Relaxed structures: Fm-3m BaS(100) on I4/mmm Ca4Sb2O(001)

1 cell of BaS(100) on 1 of Ca4Sb2O(001), with [01-1] along [010]; the film is strained by +3.6% and +3.6% in the plane and −1.1% along its normal. The learned potential PET-MAD placed the film on the substrate, for up to three pairs of terminations. DFT then relaxed up to 6 Å on each side of the interface, with the rest of the substrate held and the rest of the film rigid, and the same atoms of each slab alone.

The interface (6 Ba, 12 Ca, 3 O, 6 S and 6 Sb atoms), relaxed in r2SCAN+rVV10:
33
Lattice="4.679 0 0 0 4.679 0 0 0 53.76" pbc="T T F"
Ca 0 0 6.81
Sb 2.336 2.341 7.046
Ca 0.001 2.338 9.336
O 0 4.677 9.279
Ca 2.338 4.676 9.335
Sb 2.339 2.339 11.603
Ca 0 0 12.025
Ca 2.339 2.339 14.779
Sb 0 0 15.201
Ca 2.339 0 17.465
Ca 0 2.339 17.465
O 2.339 2.339 17.465
Sb 0 0 19.729
Ca 2.339 2.339 20.151
Ca 0 0 22.905
Sb 2.339 2.339 23.327
O 0 0 25.582
Ca 2.34 0 25.575
Ca 0 2.339 25.575
Sb 2.34 2.339 27.827
Ca 0.001 0 28.307
S 0 0 31.178
Ba 2.34 2.339 31.232
S 2.34 2.338 34.387
Ba 0 4.677 34.355
Ba 2.339 2.337 37.532
S 0 4.676 37.532
S 2.339 2.337 40.69
Ba 0 4.676 40.69
S 4.676 0.001 43.87
Ba 2.344 2.341 43.866
Ba 0.002 4.676 46.948
S 2.339 2.337 46.961

The strained slab of Fm-3m BaS(100) alone (6 Ba and 6 S atoms), relaxed in r2SCAN+rVV10:
12
Lattice="4.679 0 0 0 4.679 0 0 0 28.8" pbc="T T F"
S 4.677 4.677 6.548
Ba 2.343 2.332 6.555
S 2.339 2.335 9.639
Ba 0.003 4.674 9.644
Ba 2.34 2.332 12.824
S 0 4.672 12.824
S 2.34 2.332 15.982
Ba 0 4.672 15.982
Ba 2.344 2.337 19.158
S 4.676 4.676 19.161
Ba 0.002 4.671 22.24
S 2.339 2.333 22.252
